Relaxed surfaces of SnIr2SrO6 (C2/m)

Miller indices refer to the conventional cell with roughly a = 5.5 Å, b = 9.3 Å, c = 5.8 Å, beta = 105.3°. A slab's termination, or an adsorbate's site, needn't be the most stable one. Unless it was free, the lattice is the bulk crystal's, which may come from another functional.

A (001) slab (12 Ir, 36 O, 6 Sn and 6 Sr atoms), relaxed in r2SCAN:
60
Lattice="5.5669 0 0 0 9.3357 0 0 0 32.387" pbc="T T F"
Sr 0.707 4.668 8.112
O 1.934 0 9.463
O 4.601 1.655 9.501
O 1.817 3.155 9.542
O 1.817 6.181 9.542
O 4.601 7.681 9.501
O 4.561 4.668 9.612
Sn 0.004 0 10.317
Ir 2.792 1.553 10.491
Ir 2.792 7.783 10.491
Ir 5.554 3.1 10.575
Ir 5.554 6.235 10.575
Sn 2.762 4.668 10.701
O 3.722 0 11.427
O 0.957 1.529 11.473
O 0.957 7.807 11.473
O 3.759 3.079 11.6
O 0.911 4.668 11.624
O 3.759 6.257 11.6
Sr 2.018 0 13.272
Sr 4.819 4.668 13.443
O 0.383 0 15.165
O 3.092 1.574 15.162
O 0.306 3.12 15.203
O 3.126 4.668 15.233
O 0.306 6.216 15.203
O 3.092 7.761 15.162
Sn 4.069 0 16.139
Ir 1.283 1.563 16.18
Ir 4.054 3.105 16.207
Sn 1.269 4.668 16.248
Ir 4.054 6.231 16.207
Ir 1.283 7.773 16.18
O 2.212 0 17.154
O 5.032 1.548 17.184
O 2.246 3.094 17.225
O 4.954 4.668 17.222
O 2.246 6.242 17.225
O 5.032 7.788 17.184
Sr 0.519 0 18.944
Sr 3.32 4.668 19.115
O 4.426 0 20.763
O 1.578 1.589 20.787
O 1.578 7.747 20.787
O 4.381 3.139 20.914
O 4.381 6.197 20.914
O 1.616 4.668 20.96
Sn 2.575 0 21.686
Ir 5.351 1.568 21.812
Ir 5.351 7.768 21.812
Ir 2.545 3.115 21.896
Ir 2.545 6.221 21.896
Sn 5.334 4.668 22.07
O 0.777 0 22.775
O 3.521 1.513 22.845
O 3.521 7.823 22.845
O 0.737 3.013 22.886
O 3.403 4.668 22.924
O 0.737 6.323 22.886
Sr 4.63 0 24.275

A (001) slab (6 Ir, 18 O, 3 Sn and 3 Sr atoms), relaxed in r2SCAN with the first 10 atoms held:
30
Lattice="5.4347 0 0 -2.5836 4.7813 0 0 0 30.5676" pbc="T T F"
Sr 1.04 1.744 13.362
O 0.185 0.311 15.199
O 2.923 1.855 15.182
O 0.242 3.454 15.182
Ir 1.996 0.296 16.194
Ir -0.688 1.897 16.194
Sn 2.08 3.488 16.194
O 3.82 0.339 17.205
O 1.123 1.883 17.188
O -1.518 3.522 17.205
Sr 1.799 3.016 7.728
O 0.942 1.58 9.438
O 3.675 3.145 9.415
O 1.02 4.728 9.415
Ir 2.76 1.574 10.427
Ir 0.073 3.176 10.427
Sn 2.843 4.768 10.479
O 1.842 0.02 11.449
O -0.858 1.63 11.449
O 1.874 3.143 11.431
Sr 0.279 0.468 19.11
O 2.113 0.548 20.851
O -0.522 2.12 20.851
O 2.214 3.713 20.852
Ir 3.947 0.553 21.822
Ir -1.39 3.735 21.822
Sn 1.288 2.159 22.023
O 0.281 0.472 22.78
O 3.206 2.16 22.794
O 0.376 3.847 22.794
